Relaxed crystal structures

C2H6P2S6 (P21/c), relaxed in r2SCAN+rVV10:
{"group": "P2_1/c", "cell": {"a": 8.619, "b": 8.121, "c": 7.65, "beta": 110.29}, "sites": [["C", "4e", 0.2036, 0.2299, 0.3821], ["H", "4e", 0.1111, 0.1574, 0.4156], ["H", "4e", 0.3216, 0.2215, 0.4969], ["H", "4e", 0.2161, 0.1852, 0.2535], ["P", "4e", 0.3389, 0.5826, 0.4368], ["S", "4e", 0.1278, 0.0601, 0.8544], ["S", "4e", 0.2668, 0.6901, 0.9096], ["S", "4e", 0.4997, -0.0003, 0.2027]]}

AlC3NS2Cl5 (P-1), relaxed in r2SCAN+rVV10:
{"group": "P-1", "cell": {"a": 6.973, "b": 7.133, "c": 11.359, "alpha": 105.89, "beta": 101.88, "gamma": 98.92}, "sites": [["Al", "2i", 0.2002, 0.2049, 0.3096], ["C", "2i", 0.3285, 0.4844, 0.9056], ["C", "2i", 0.3445, 0.6026, 0.0307], ["C", "2i", 0.4845, 0.3828, 0.8768], ["N", "2i", 0.1719, 0.4638, 0.8086], ["S", "2i", 0.1781, 0.3329, 0.6747], ["S", "2i", 0.4435, 0.2482, 0.7203], ["Cl", "2i", 0.0863, 0.9381, 0.8226], ["Cl", "2i", 0.1641, 0.7244, 0.0667], ["Cl", "2i", 0.2143, 0.5046, 0.4224], ["Cl", "2i", 0.2424, 0.0258, 0.4356], ["Cl", "2i", 0.4384, 0.2074, 0.2172]]}

PbCN2 (Pnma), relaxed in r2SCAN+rVV10:
{"group": "Pnma", "cell": {"a": 5.535, "b": 3.83, "c": 11.714}, "sites": [["Pb", "4c", 0.1097, 0.25, 0.1378], ["C", "4c", 0.3814, 0.25, 0.9005], ["N", "4c", 0.0812, 0.25, 0.6425], ["N", "4c", 0.1723, 0.25, 0.9392]]}

(NH4)2C4O6N8·2H2O (P-1), relaxed in r2SCAN+rVV10:
{"group": "P-1", "cell": {"a": 6.272, "b": 6.735, "c": 8.194, "alpha": 69.21, "beta": 84.22, "gamma": 71.49}, "sites": [["C", "2i", 0.0608, 0.3886, 0.0041], ["C", "2i", 0.21, 0.0468, 0.0768], ["H", "2i", 0.0958, 0.3103, 0.402], ["H", "2i", 0.206, 0.3246, 0.5576], ["H", "2i", 0.2803, 0.9487, 0.6173], ["H", "2i", 0.2967, 0.6739, 0.6874], ["H", "2i", 0.3759, 0.7807, 0.818], ["H", "2i", 0.4681, 0.2444, 0.3592], ["O", "2i", 0.1601, 0.4673, 0.7023], ["O", "2i", 0.2249, 0.2355, 0.4816], ["O", "2i", 0.2698, 0.7595, 0.337], ["O", "2i", 0.3651, 0.6834, 0.0976], ["N", "2i", 0.0988, 0.2033, 0.1442], ["N", "2i", 0.1533, 0.3345, 0.8598], ["N", "2i", 0.2478, 0.1151, 0.9051], ["N", "2i", 0.2861, 0.8157, 0.1781], ["N", "2i", 0.3708, 0.7883, 0.6917]]}

(NH4)2C4O6N8·2H2O (P-1), relaxed in r2SCAN+rVV10:
{"group": "P-1", "cell": {"a": 13.565, "b": 6.717, "c": 3.922, "alpha": 97.99, "beta": 116.51, "gamma": 70.55}, "sites": [["C", "2i", 0.0437, 0.0171, -0.0355], ["C", "2i", 0.2043, 0.9453, -0.0672], ["O", "2i", 0.1452, 0.8626, 0.0529], ["O", "2i", 0.3414, 0.0534, -0.2586], ["O", "2i", 0.4642, 0.7377, -0.1034], ["O", "2i", 0.172, 0.4719, 0.5299], ["N", "2i", 0.0383, 0.1813, -0.1894], ["N", "2i", 0.1421, 0.1369, -0.2117], ["N", "2i", 0.3077, 0.8092, -0.0183], ["N", "2i", 0.372, 0.8726, -0.1304], ["N", "2i", 0.3502, 0.4037, 1.3377], ["H", "2i", 0.3427, 0.5354, 1.2096], ["H", "2i", 0.4228, 0.372, 0.5921], ["H", "2i", 0.3571, 0.2784, 0.1601], ["H", "2i", 0.2767, 0.4292, 0.3859], ["H", "2i", 0.1604, 0.3487, 0.5967], ["H", "2i", 0.096, 0.5736, 0.4002]]}
